AgMgInS3 (Cm)

AgMgInS3 was modelled from AgCdInS3 (Cm; itself a constructed crystal) by replacing Cd by Mg.

We optimised the atoms and lattice with plane-wave r2SCAN in our DFT code, keeping the symmetry. We then ran the hybrid HSE06 (VASP) on the result. For comparison we relaxed it with PBEsol (our DFT code) and the hybrid HISS+SOC (our DFT code).

Computing times, on virtual CPUs of a shared AMD EPYC server
Method | k-points | One run
r2SCAN (our DFT code) | 6×5×6 | 61 s on 1 CPU
PBEsol (our DFT code) | 6×5×6 | 40 s on 1 CPU
MS2 (GPAW) | 6×5×6 | not given
SCAN+rVV10 (VASP) | 6×5×6 | not given
HSE06 (VASP) | 4×3×4 | not given
HISS+SOC (our DFT code) | 4×3×4 | 3 min on 4 CPUs
One run is the wall time to compute the 6-atom cell from scratch, at fixed geometry with those k-points, plus any analysis of its bands, orbitals and charges, which differs between methods. Semilocal runs correct the energies, forces and stresses of HISS+SOC (our DFT code) for a coarse k-mesh, and a single run's time leaves them out.

The formation energy's elemental references include the S8 molecule. HISS is a doubly range-separated hybrid on PBE, with exact exchange only at middle range.

The crystal is monoclinic (Cm). Its primitive cell in POSCAR format:
AgMgInS3
1.0
0 4.0548 0
-2.4948 0 5.2385
6.7757 -2.0274 -0.0095
S Ag Mg In
3 1 1 1
Direct
0.8265 0.0866 0.653
0.5025 0.7442 0.005
0.1719 0.4395 0.3439
0.0017 0.0102 0.0034
0.6633 0.666 0.3266
0.3351 0.3525 0.6702

Mg has 4 S at 2.41 to 2.49 Å; In has 4 S at 2.42 to 2.52 Å; Ag has 4 S at 2.55 to 2.60 Å.

At 0 K, r2SCAN finds no imaginary vibration at the zone centre.

Property | Method and value
Band gap (eV) | r2SCAN gives 1.11, HSE06 gives 1.77, PBEsol gives 0.58, HISS+SOC gives 2.30
Formation energy (eV/atom) | r2SCAN gives −0.938, PBEsol gives −0.753
Volume per atom (Å³) | r2SCAN gives 23.97, PBEsol gives 23.42, HISS+SOC gives 23.80
Bulk modulus (GPa) | PBEsol gives 60
Harmonic-mean electron mass (m_e) | r2SCAN gives 0.206, PBEsol gives 0.149, HISS+SOC gives 0.234
Shear modulus (GPa) | PBEsol gives 16
Debye temperature from elasticity (K) | PBEsol gives 232

In r2SCAN the gap is nearly direct; the valence edge is mainly S p and Ag d.